Relaxed structures from a DFT study of the reaction WCl4* → WCl3* + Cl* (further dissociation; following WCl5 → WCl4* + Cl*; the grafted W is bonded to four Ru of the surface) on bare Ru(0001)

They can include metastable forms and reference structures, such as a clean host or a free molecule. Learned potentials proposed many of the starting structures, and made any amorphous part.

A slab (Cl5Ru64W, net moment 0.1 μB), relaxed in r2SCAN+rVV10 with the first 32 atoms held:
70
Lattice="10.788 0 0 -5.394 9.3427 0 0 0 22.5" pbc="T T F"
Ru 0 1.557 6
Ru 2.697 1.557 6
Ru 5.394 1.557 6
Ru 8.091 1.557 6
Ru -1.348 3.893 6
Ru 1.349 3.893 6
Ru 4.046 3.893 6
Ru 6.743 3.893 6
Ru -2.697 6.229 6
Ru 0 6.229 6
Ru 2.697 6.229 6
Ru 5.394 6.229 6
Ru -4.045 8.564 6
Ru -1.348 8.564 6
Ru 1.349 8.564 6
Ru 4.046 8.564 6
Ru 1.349 0.779 8.126
Ru 4.045 0.779 8.126
Ru 6.743 0.779 8.126
Ru 9.44 0.779 8.126
Ru 0 3.114 8.126
Ru 2.697 3.114 8.126
Ru 5.394 3.114 8.126
Ru 8.091 3.114 8.126
Ru -1.348 5.45 8.126
Ru 1.349 5.45 8.126
Ru 4.046 5.45 8.126
Ru 6.743 5.45 8.126
Ru -2.697 7.786 8.126
Ru 0 7.786 8.126
Ru 2.697 7.786 8.126
Ru 5.394 7.786 8.126
Ru 1.344 3.888 10.245
Ru 4.049 3.897 10.21
Ru 2.7 6.221 10.248
Ru -4.048 8.555 10.243
Ru 1.342 8.57 10.242
Ru -0.003 1.566 10.272
Ru 2.694 1.565 10.254
Ru 5.376 1.552 10.266
Ru 8.09 1.553 10.26
Ru -1.36 3.897 10.254
Ru 6.746 3.892 10.259
Ru -2.695 6.231 10.266
Ru -0.009 6.228 10.251
Ru 5.383 6.233 10.256
Ru -1.364 8.576 10.276
Ru 4.047 8.571 10.253
Ru 1.291 0.725 12.35
Ru 6.763 0.82 12.292
Ru 9.406 0.778 12.29
Ru -0.029 3.118 12.35
Ru 5.413 3.14 12.292
Ru 8.068 3.109 12.293
Ru -1.393 5.447 12.292
Ru 4.066 5.423 12.296
Ru 1.361 5.466 12.298
Ru 6.733 5.451 12.296
Ru -2.728 7.738 12.306
Ru 5.391 7.75 12.284
Ru -0.001 7.764 12.299
Ru 2.685 7.787 12.313
Ru 4.079 0.769 12.396
Ru 2.722 3.163 12.36
Cl 1.344 7.002 14.236
W 2.423 2.192 14.439
Cl 1.308 0.017 14.654
Cl 4.448 0.948 14.789
Cl 0.188 3.087 14.786
Cl 3.154 3.749 15.951

A slab (Cl5Ru64W, net moment 0.1 μB), relaxed in r2SCAN+rVV10 with the first 32 atoms held:
70
Lattice="10.788 0 0 -5.394 9.3427 0 0 0 22.5" pbc="T T F"
Ru 0 1.557 6
Ru 2.697 1.557 6
Ru 5.394 1.557 6
Ru 8.091 1.557 6
Ru -1.348 3.893 6
Ru 1.349 3.893 6
Ru 4.046 3.893 6
Ru 6.743 3.893 6
Ru -2.697 6.229 6
Ru 0 6.229 6
Ru 2.697 6.229 6
Ru 5.394 6.229 6
Ru -4.045 8.564 6
Ru -1.348 8.564 6
Ru 1.349 8.564 6
Ru 4.046 8.564 6
Ru 1.349 0.779 8.126
Ru 4.045 0.779 8.126
Ru 6.743 0.779 8.126
Ru 9.44 0.779 8.126
Ru 0 3.114 8.126
Ru 2.697 3.114 8.126
Ru 5.394 3.114 8.126
Ru 8.091 3.114 8.126
Ru -1.348 5.45 8.126
Ru 1.349 5.45 8.126
Ru 4.046 5.45 8.126
Ru 6.743 5.45 8.126
Ru -2.697 7.786 8.126
Ru 0 7.786 8.126
Ru 2.697 7.786 8.126
Ru 5.394 7.786 8.126
Ru -1.352 3.888 10.241
Ru 0.005 6.238 10.248
Ru 2.701 6.231 10.246
Ru -4.037 8.57 10.242
Ru 1.341 8.568 10.209
Ru -0.004 1.542 10.275
Ru 8.102 1.547 10.266
Ru 2.692 1.562 10.266
Ru 5.393 1.566 10.259
Ru 1.351 3.889 10.251
Ru 4.045 3.885 10.255
Ru 6.745 3.898 10.26
Ru -2.707 6.231 10.253
Ru 5.386 6.226 10.271
Ru -1.35 8.556 10.256
Ru 4.037 8.564 10.253
Ru 1.402 0.78 12.305
Ru 4.048 0.776 12.295
Ru 6.709 0.786 12.291
Ru 0.014 3.129 12.3
Ru 2.721 3.08 12.292
Ru 5.407 3.102 12.293
Ru 8.043 3.117 12.292
Ru -1.347 5.444 12.311
Ru 4.054 5.428 12.349
Ru 6.758 5.427 12.289
Ru 1.325 5.458 12.299
Ru -2.668 7.807 12.285
Ru 0.009 7.82 12.295
Ru 5.465 7.768 12.35
Ru 9.428 0.818 12.393
Ru 2.639 7.788 12.362
Cl 0.007 4.668 14.235
W 3.636 7.995 14.44
Cl 6.078 8.131 14.652
Cl 9.087 1.029 14.789
Cl 3.981 5.614 14.787
Cl 1.926 7.848 15.957

A slab (Cl5Ru64W, net moment 0.1 μB), relaxed in r2SCAN+rVV10 with the first 32 atoms held:
70
Lattice="10.788 0 0 -5.394 9.3427 0 0 0 22.5" pbc="T T F"
Ru 0 1.557 6
Ru 2.697 1.557 6
Ru 5.394 1.557 6
Ru 8.091 1.557 6
Ru -1.348 3.893 6
Ru 1.349 3.893 6
Ru 4.046 3.893 6
Ru 6.743 3.893 6
Ru -2.697 6.229 6
Ru 0 6.229 6
Ru 2.697 6.229 6
Ru 5.394 6.229 6
Ru -4.045 8.564 6
Ru -1.348 8.564 6
Ru 1.349 8.564 6
Ru 4.046 8.564 6
Ru 1.349 0.779 8.126
Ru 4.045 0.779 8.126
Ru 6.743 0.779 8.126
Ru 9.44 0.779 8.126
Ru 0 3.114 8.126
Ru 2.697 3.114 8.126
Ru 5.394 3.114 8.126
Ru 8.091 3.114 8.126
Ru -1.348 5.45 8.126
Ru 1.349 5.45 8.126
Ru 4.046 5.45 8.126
Ru 6.743 5.45 8.126
Ru -2.697 7.786 8.126
Ru 0 7.786 8.126
Ru 2.697 7.786 8.126
Ru 5.394 7.786 8.126
Ru 5.39 1.559 10.231
Ru 1.344 3.886 10.236
Ru -2.696 6.235 10.247
Ru 2.692 6.229 10.212
Ru 1.353 8.566 10.248
Ru 4.044 8.565 10.237
Ru 8.09 1.549 10.265
Ru -0.001 1.563 10.259
Ru 2.702 1.552 10.273
Ru -1.362 3.891 10.264
Ru 4.054 3.89 10.265
Ru 6.741 3.891 10.253
Ru 0.004 6.246 10.268
Ru 5.386 6.238 10.256
Ru -4.046 8.56 10.262
Ru -1.344 8.567 10.267
Ru 1.36 0.743 12.284
Ru 4.021 0.793 12.305
Ru 9.448 0.786 12.348
Ru 0.004 3.13 12.307
Ru 2.699 3.115 12.32
Ru 5.385 3.141 12.284
Ru 8.077 3.149 12.289
Ru 1.361 5.418 12.294
Ru -1.392 5.451 12.283
Ru 4.066 5.477 12.288
Ru 6.739 5.457 12.299
Ru -2.722 7.793 12.296
Ru 5.4 7.765 12.301
Ru 6.719 0.851 12.359
Ru 2.732 7.744 12.363
Ru -0.046 7.762 12.396
Cl 1.348 3.865 14.245
W 2.04 8.522 14.434
Cl 6.07 1.225 14.649
Cl 9.317 0.676 14.789
Cl -0.04 7.392 14.799
Cl 3.028 7.113 15.947

A slab (Cl5Ru64W), relaxed in r2SCAN+rVV10 with the first 32 atoms held:
70
Lattice="10.788 0 0 -5.394 9.3427 0 0 0 22.5" pbc="T T F"
Ru 0 1.557 6
Ru 2.697 1.557 6
Ru 5.394 1.557 6
Ru 8.091 1.557 6
Ru -1.348 3.893 6
Ru 1.348 3.893 6
Ru 4.045 3.893 6
Ru 6.743 3.893 6
Ru -2.697 6.228 6
Ru 0 6.228 6
Ru 2.697 6.228 6
Ru 5.394 6.228 6
Ru -4.045 8.564 6
Ru -1.348 8.564 6
Ru 1.348 8.564 6
Ru 4.045 8.564 6
Ru 1.348 0.779 8.126
Ru 4.045 0.779 8.126
Ru 6.743 0.779 8.126
Ru 9.44 0.779 8.126
Ru 0 3.114 8.126
Ru 2.697 3.114 8.126
Ru 5.394 3.114 8.126
Ru 8.091 3.114 8.126
Ru -1.348 5.45 8.126
Ru 1.348 5.45 8.126
Ru 4.045 5.45 8.126
Ru 6.743 5.45 8.126
Ru -2.697 7.786 8.126
Ru 0 7.786 8.126
Ru 2.697 7.786 8.126
Ru 5.394 7.786 8.126
Ru -1.354 3.884 10.248
Ru 1.339 3.89 10.234
Ru 0.01 6.238 10.243
Ru 2.693 6.228 10.246
Ru -4.037 8.572 10.213
Ru 1.337 8.574 10.206
Ru -0.006 1.55 10.283
Ru 8.097 1.544 10.263
Ru 2.707 1.568 10.253
Ru 5.398 1.567 10.261
Ru 4.05 3.889 10.26
Ru 6.741 3.892 10.26
Ru -2.696 6.228 10.262
Ru 5.391 6.251 10.27
Ru 4.044 8.549 10.263
Ru -1.345 8.556 10.254
Ru 1.382 0.763 12.289
Ru 4.087 0.787 12.278
Ru 6.703 0.788 12.298
Ru 0.004 3.123 12.304
Ru 2.696 3.113 12.309
Ru 5.412 3.097 12.289
Ru 8.066 3.129 12.291
Ru 1.332 5.437 12.319
Ru 6.77 5.426 12.292
Ru -1.36 5.455 12.28
Ru 4.082 5.457 12.331
Ru -2.675 7.777 12.308
Ru -0.016 7.79 12.296
Ru 9.424 0.821 12.395
Ru 2.562 7.765 12.379
Ru 5.494 7.764 12.424
Cl 1.34 3.864 14.236
W 3.714 8.019 14.288
Cl -3.874 8.61 14.274
Cl 4.398 5.727 14.739
Cl 9.307 0.976 14.811
Cl 2.403 7.73 16.178

A slab (Cl5Ru64W), relaxed in r2SCAN+rVV10 with the first 32 atoms held:
70
Lattice="10.788 0 0 -5.394 9.3427 0 0 0 22.5" pbc="T T F"
Ru 0 1.557 6
Ru 2.697 1.557 6
Ru 5.394 1.557 6
Ru 8.091 1.557 6
Ru -1.348 3.893 6
Ru 1.349 3.893 6
Ru 4.046 3.893 6
Ru 6.743 3.893 6
Ru -2.697 6.229 6
Ru 0 6.229 6
Ru 2.697 6.229 6
Ru 5.394 6.229 6
Ru -4.045 8.564 6
Ru -1.348 8.564 6
Ru 1.349 8.564 6
Ru 4.046 8.564 6
Ru 1.349 0.779 8.126
Ru 4.045 0.779 8.126
Ru 6.743 0.779 8.126
Ru 9.44 0.779 8.126
Ru 0 3.114 8.126
Ru 2.697 3.114 8.126
Ru 5.394 3.114 8.126
Ru 8.091 3.114 8.126
Ru -1.348 5.45 8.126
Ru 1.349 5.45 8.126
Ru 4.046 5.45 8.126
Ru 6.743 5.45 8.126
Ru -2.697 7.786 8.126
Ru 0 7.786 8.126
Ru 2.697 7.786 8.126
Ru 5.394 7.786 8.126
Ru -1.353 3.888 10.242
Ru 0.005 6.238 10.248
Ru 2.701 6.231 10.246
Ru -4.038 8.57 10.242
Ru 1.341 8.568 10.209
Ru -0.004 1.542 10.275
Ru 8.102 1.548 10.267
Ru 2.691 1.562 10.265
Ru 5.392 1.566 10.259
Ru 1.352 3.889 10.251
Ru 4.045 3.885 10.255
Ru 6.745 3.898 10.26
Ru -2.707 6.231 10.253
Ru 5.386 6.226 10.271
Ru -1.35 8.556 10.256
Ru 4.037 8.565 10.252
Ru 1.402 0.782 12.305
Ru 4.047 0.775 12.295
Ru 6.709 0.786 12.292
Ru 0.015 3.13 12.3
Ru 2.721 3.08 12.292
Ru 5.407 3.102 12.293
Ru 8.043 3.117 12.292
Ru -1.348 5.445 12.312
Ru 4.053 5.428 12.349
Ru 6.757 5.427 12.29
Ru 1.325 5.458 12.299
Ru -2.668 7.808 12.285
Ru 0.01 7.821 12.295
Ru 9.428 0.818 12.395
Ru 2.639 7.789 12.36
Ru 5.465 7.768 12.351
Cl 0.007 4.669 14.235
W 3.632 7.995 14.442
Cl 6.071 8.117 14.657
Cl 9.092 1.028 14.79
Cl 3.97 5.612 14.786
Cl 1.919 7.848 15.954

A slab (Cl5Ru64W), relaxed in r2SCAN+rVV10 with the first 32 atoms held:
70
Lattice="10.788 0 0 -5.394 9.3427 0 0 0 22.5" pbc="T T F"
Ru 0 1.557 6
Ru 2.697 1.557 6
Ru 5.394 1.557 6
Ru 8.091 1.557 6
Ru -1.348 3.893 6
Ru 1.349 3.893 6
Ru 4.046 3.893 6
Ru 6.743 3.893 6
Ru -2.697 6.229 6
Ru 0 6.229 6
Ru 2.697 6.229 6
Ru 5.394 6.229 6
Ru -4.045 8.564 6
Ru -1.348 8.564 6
Ru 1.349 8.564 6
Ru 4.046 8.564 6
Ru 1.349 0.779 8.126
Ru 4.045 0.779 8.126
Ru 6.743 0.779 8.126
Ru 9.44 0.779 8.126
Ru 0 3.114 8.126
Ru 2.697 3.114 8.126
Ru 5.394 3.114 8.126
Ru 8.091 3.114 8.126
Ru -1.348 5.45 8.126
Ru 1.349 5.45 8.126
Ru 4.046 5.45 8.126
Ru 6.743 5.45 8.126
Ru -2.697 7.786 8.126
Ru 0 7.786 8.126
Ru 2.697 7.786 8.126
Ru 5.394 7.786 8.126
Ru -1.352 3.888 10.246
Ru 1.35 3.888 10.247
Ru 5.395 6.231 10.247
Ru -4.036 8.567 10.217
Ru -1.347 8.558 10.246
Ru 1.335 8.569 10.214
Ru -0.015 1.542 10.285
Ru 8.091 1.547 10.261
Ru 2.697 1.573 10.255
Ru 5.396 1.568 10.258
Ru 4.044 3.883 10.251
Ru 6.741 3.896 10.26
Ru -2.713 6.228 10.269
Ru -0.003 6.242 10.253
Ru 2.704 6.249 10.261
Ru 4.041 8.556 10.261
Ru 1.389 0.775 12.294
Ru 4.044 0.777 12.309
Ru 6.725 0.783 12.289
Ru 0.001 3.132 12.297
Ru 2.716 3.119 12.283
Ru 5.414 3.112 12.29
Ru 8.041 3.107 12.286
Ru -1.354 5.43 12.306
Ru 4.038 5.43 12.339
Ru 6.746 5.431 12.307
Ru 1.318 5.46 12.303
Ru -2.7 7.798 12.321
Ru 0.045 7.803 12.293
Ru 9.411 0.808 12.373
Ru 5.49 7.745 12.382
Ru 2.574 7.767 12.394
Cl 2.748 0.026 14.245
Cl -0.009 4.651 14.242
W 4.19 7.926 14.272
Cl 3.828 5.572 14.736
Cl 9.354 0.899 14.773
Cl 5.277 7.815 16.344

A slab (Cl5Ru64W), relaxed in r2SCAN+rVV10 with the first 32 atoms held:
70
Lattice="10.788 0 0 -5.394 9.3427 0 0 0 22.5" pbc="T T F"
Ru 0 1.557 6
Ru 2.697 1.557 6
Ru 5.394 1.557 6
Ru 8.091 1.557 6
Ru -1.348 3.893 6
Ru 1.349 3.893 6
Ru 4.046 3.893 6
Ru 6.743 3.893 6
Ru -2.697 6.229 6
Ru 0 6.229 6
Ru 2.697 6.229 6
Ru 5.394 6.229 6
Ru -4.045 8.564 6
Ru -1.348 8.564 6
Ru 1.349 8.564 6
Ru 4.046 8.564 6
Ru 1.349 0.779 8.126
Ru 4.045 0.779 8.126
Ru 6.743 0.779 8.126
Ru 9.44 0.779 8.126
Ru 0 3.114 8.126
Ru 2.697 3.114 8.126
Ru 5.394 3.114 8.126
Ru 8.091 3.114 8.126
Ru -1.348 5.45 8.126
Ru 1.349 5.45 8.126
Ru 4.046 5.45 8.126
Ru 6.743 5.45 8.126
Ru -2.697 7.786 8.126
Ru 0 7.786 8.126
Ru 2.697 7.786 8.126
Ru 5.394 7.786 8.126
Ru 5.383 1.565 10.218
Ru -1.352 3.9 10.229
Ru -2.697 6.235 10.247
Ru 2.7 6.219 10.209
Ru 4.037 8.558 10.24
Ru 2.69 1.546 10.264
Ru 8.072 1.547 10.269
Ru 0.011 1.557 10.258
Ru 1.34 3.878 10.252
Ru 4.05 3.891 10.251
Ru 6.731 3.886 10.255
Ru 0 6.248 10.275
Ru 5.391 6.235 10.263
Ru -4.048 8.566 10.261
Ru -1.342 8.573 10.255
Ru 1.358 8.572 10.258
Ru 1.368 0.754 12.292
Ru 4.035 0.789 12.295
Ru 9.453 0.771 12.338
Ru -0.032 3.118 12.294
Ru 2.705 3.118 12.306
Ru 5.421 3.087 12.299
Ru 8.081 3.136 12.323
Ru -1.357 5.446 12.295
Ru 1.382 5.43 12.278
Ru 4.047 5.439 12.327
Ru 6.726 5.47 12.284
Ru -2.722 7.808 12.287
Ru 5.414 7.772 12.3
Ru 6.702 0.899 12.409
Ru 2.777 7.712 12.38
Ru -0.043 7.797 12.358
Cl -1.331 3.98 14.238
Cl 2.691 4.612 14.24
W 1.984 8.748 14.276
Cl 9.348 0.692 14.74
Cl -0.191 7.863 14.745
Cl 2.481 7.851 16.386

A slab (Cl5Ru64W), relaxed in r2SCAN+rVV10 with the first 32 atoms held:
70
Lattice="10.788 0 0 -5.394 9.3427 0 0 0 22.5" pbc="T T F"
Ru 0 1.557 6
Ru 2.697 1.557 6
Ru 5.394 1.557 6
Ru 8.091 1.557 6
Ru -1.348 3.893 6
Ru 1.349 3.893 6
Ru 4.046 3.893 6
Ru 6.743 3.893 6
Ru -2.697 6.229 6
Ru 0 6.229 6
Ru 2.697 6.229 6
Ru 5.394 6.229 6
Ru -4.045 8.564 6
Ru -1.348 8.564 6
Ru 1.349 8.564 6
Ru 4.046 8.564 6
Ru 1.349 0.779 8.126
Ru 4.045 0.779 8.126
Ru 6.743 0.779 8.126
Ru 9.44 0.779 8.126
Ru 0 3.114 8.126
Ru 2.697 3.114 8.126
Ru 5.394 3.114 8.126
Ru 8.091 3.114 8.126
Ru -1.348 5.45 8.126
Ru 1.349 5.45 8.126
Ru 4.046 5.45 8.126
Ru 6.743 5.45 8.126
Ru -2.697 7.786 8.126
Ru 0 7.786 8.126
Ru 2.697 7.786 8.126
Ru 5.394 7.786 8.126
Ru -1.359 3.884 10.243
Ru 1.355 3.888 10.248
Ru 0.007 6.243 10.249
Ru -4.027 8.574 10.213
Ru -1.348 8.563 10.226
Ru 1.337 8.568 10.212
Ru 4.032 8.564 10.247
Ru -0.006 1.543 10.265
Ru 8.089 1.546 10.267
Ru 2.696 1.571 10.274
Ru 5.384 1.57 10.265
Ru 4.041 3.89 10.259
Ru 6.741 3.892 10.254
Ru -2.718 6.23 10.262
Ru 2.707 6.24 10.262
Ru 5.383 6.226 10.271
Ru 1.311 0.791 12.32
Ru 4.038 0.779 12.318
Ru 6.748 0.799 12.286
Ru -0.002 3.136 12.291
Ru 2.717 3.108 12.294
Ru 5.411 3.114 12.293
Ru 8.051 3.094 12.293
Ru -1.355 5.418 12.287
Ru 1.324 5.446 12.297
Ru 6.751 5.419 12.304
Ru 5.52 7.73 12.33
Ru -2.706 7.779 12.316
Ru -0.002 7.812 12.313
Ru 9.429 0.805 12.361
Ru 4.054 5.415 12.4
Ru 2.596 7.774 12.38
Cl -0.011 4.662 14.235
W 3.999 7.775 14.224
Cl -1.367 8.568 14.237
Cl -0.052 0.607 14.447
Cl 3.941 5.535 14.885
Cl 3.044 8.623 16.156

A slab (Cl5Ru64W), relaxed in r2SCAN+rVV10 with the first 32 atoms held:
70
Lattice="10.788 0 0 -5.394 9.3427 0 0 0 22.5" pbc="T T F"
Ru 0 1.557 6
Ru 2.697 1.557 6
Ru 5.394 1.557 6
Ru 8.091 1.557 6
Ru -1.348 3.893 6
Ru 1.348 3.893 6
Ru 4.045 3.893 6
Ru 6.743 3.893 6
Ru -2.697 6.228 6
Ru 0 6.228 6
Ru 2.697 6.228 6
Ru 5.394 6.228 6
Ru -4.045 8.564 6
Ru -1.348 8.564 6
Ru 1.348 8.564 6
Ru 4.045 8.564 6
Ru 1.348 0.779 8.126
Ru 4.045 0.779 8.126
Ru 6.743 0.779 8.126
Ru 9.44 0.779 8.126
Ru 0 3.114 8.126
Ru 2.697 3.114 8.126
Ru 5.394 3.114 8.126
Ru 8.091 3.114 8.126
Ru -1.348 5.45 8.126
Ru 1.348 5.45 8.126
Ru 4.045 5.45 8.126
Ru 6.743 5.45 8.126
Ru -2.697 7.786 8.126
Ru 0 7.786 8.126
Ru 2.697 7.786 8.126
Ru 5.394 7.786 8.126
Ru 5.391 1.573 10.247
Ru -1.359 3.885 10.249
Ru 0.003 6.231 10.249
Ru 2.702 6.231 10.249
Ru -4.028 8.572 10.211
Ru -1.353 8.552 10.241
Ru 1.339 8.568 10.2
Ru -0.007 1.543 10.293
Ru 2.69 1.578 10.254
Ru 8.102 1.552 10.271
Ru 1.35 3.889 10.251
Ru 4.041 3.89 10.259
Ru 6.743 3.894 10.255
Ru -2.704 6.23 10.258
Ru 5.384 6.243 10.284
Ru 4.044 8.559 10.269
Ru 1.385 0.782 12.308
Ru 4.068 0.8 12.28
Ru 6.709 0.793 12.289
Ru -0.004 3.124 12.3
Ru 2.713 3.112 12.286
Ru 5.404 3.148 12.286
Ru 8.055 3.12 12.289
Ru -1.353 5.426 12.302
Ru 1.325 5.433 12.303
Ru 6.748 5.411 12.297
Ru -2.714 7.781 12.303
Ru -0.003 7.814 12.307
Ru 9.416 0.83 12.388
Ru 4.055 5.403 12.379
Ru 2.575 7.748 12.364
Ru 5.516 7.752 12.426
Cl 5.367 0.02 14.246
Cl -0.001 4.664 14.245
W 3.916 7.833 14.161
Cl -3.67 8.758 14.337
Cl 9.287 0.701 14.92
Cl 3.926 5.685 15.032
